Computed properties of GaRhF6 (R-3)

This crystal was built from InRhF6 (R-3; itself a constructed crystal) by replacing In by Ga.

Method
Structure relaxed by r2SCAN in a DFT program. Relaxed separately: the hybrid HSE06, PBEsol and the machine-learned potential PET-MAD-S 1.6+D3(BJ).

Computing times, on virtual CPUs of a shared AMD EPYC server
Method | k-points | One run
r2SCAN | 6×6×6 | 25 s on 1 CPU
PBEsol | 6×6×6 | 14 s on 1 CPU
r2SCAN+SOC | 6×6×6 | 40 s on 1 CPU
r2SCAN0 | 3×3×3 | 23 s on 1 CPU
HSE06 | 3×3×3 | 18 s on 1 CPU
PET-MAD-S 1.6+D3(BJ) | n/a | under 1 s on 1 CPU
One run is the wall time to compute the 8-atom cell from scratch, at fixed geometry with those k-points, plus any analysis of its bands, orbitals and charges, which differs between methods. Semilocal runs correct the energies, forces and stresses of r2SCAN0 and HSE06 for a coarse k-mesh, and a single run's time leaves them out.

The HSE06 k-mesh is coarse, which can put its gap about 0.05 eV off.

Structure
data_GaRhF6
_symmetry_space_group_name_H-M 'R-3'
_symmetry_Int_Tables_number 148
_cell_length_a 4.899
_cell_length_b 4.899
_cell_length_c 13.39
_cell_angle_alpha 90
_cell_angle_beta 90
_cell_angle_gamma 120
loop_
_atom_site_label
_atom_site_fract_x
_atom_site_fract_y
_atom_site_fract_z
F1 0.3591 0.009 0.2522
Rh1 0 0 0.5
Ga1 0 0 0

Ga has 6 F at 1.89 Å; Rh has 6 F at 1.98 Å.

Properties
Property | r2SCAN | HSE06 | PBEsol | PET-MAD-S 1.6+D3(BJ)
Band gap (eV) | 2.24 | 3.96 | 1.55 | n/a
Formation energy (eV/atom) | −2.332 | −2.281 | −2.039 | −2.349
Volume per atom (Å³) | 11.60 | 12.12 | 11.70 | 11.39
Mean static permittivity | 5.5 | n/a | 6.1 | n/a
Bulk modulus (GPa) | n/a | 44 | 49 | 59
Harmonic-mean electron mass (m_e) | 2.656 | 1.608 | 2.782 | n/a
Harmonic-mean hole mass (m_e) | n/a | 4.40 | n/a | n/a

In r2SCAN the gap is direct; the valence edge is mainly Rh d and F p; the conduction edge is mainly Rh d and F p. r2SCAN0 typically makes a semiconductor's gap 0.7 eV too wide. The hybrid r2SCAN0 in a DFT program disagrees on the band gap, giving 5.47 eV. PBEsol+DMFT in the program w2dynamics has no result, as its Monte Carlo chains stayed in different states.

Stability
At 0 K, r2SCAN finds no imaginary vibration at the zone centre.